Relaxed crystal structures

Sc2InHf2N3 (P63/mmc), relaxed in r2SCAN:
{"group": "P6_3/mmc", "cell": {"a": 3.225, "c": 25.216}, "sites": [["In", "2c", "1/3", "2/3", 0.25], ["Sc", "4e", 0, 0, 0.1515], ["Hf", "4f", "1/3", "2/3", 0.0527], ["N", "2a", 0, 0, 0], ["N", "4f", "1/3", "2/3", 0.6025]]}

Y2Hf2N3 (R-3m), relaxed in r2SCAN:
{"group": "R-3m", "cell": {"a": 3.302, "c": 33.592}, "sites": [["Y", "6c", 0, 0, 0.1193], ["Hf", "6c", 0, 0, 0.2937], ["N", "3a", 0, 0, 0], ["N", "6c", 0, 0, 0.4072]]}
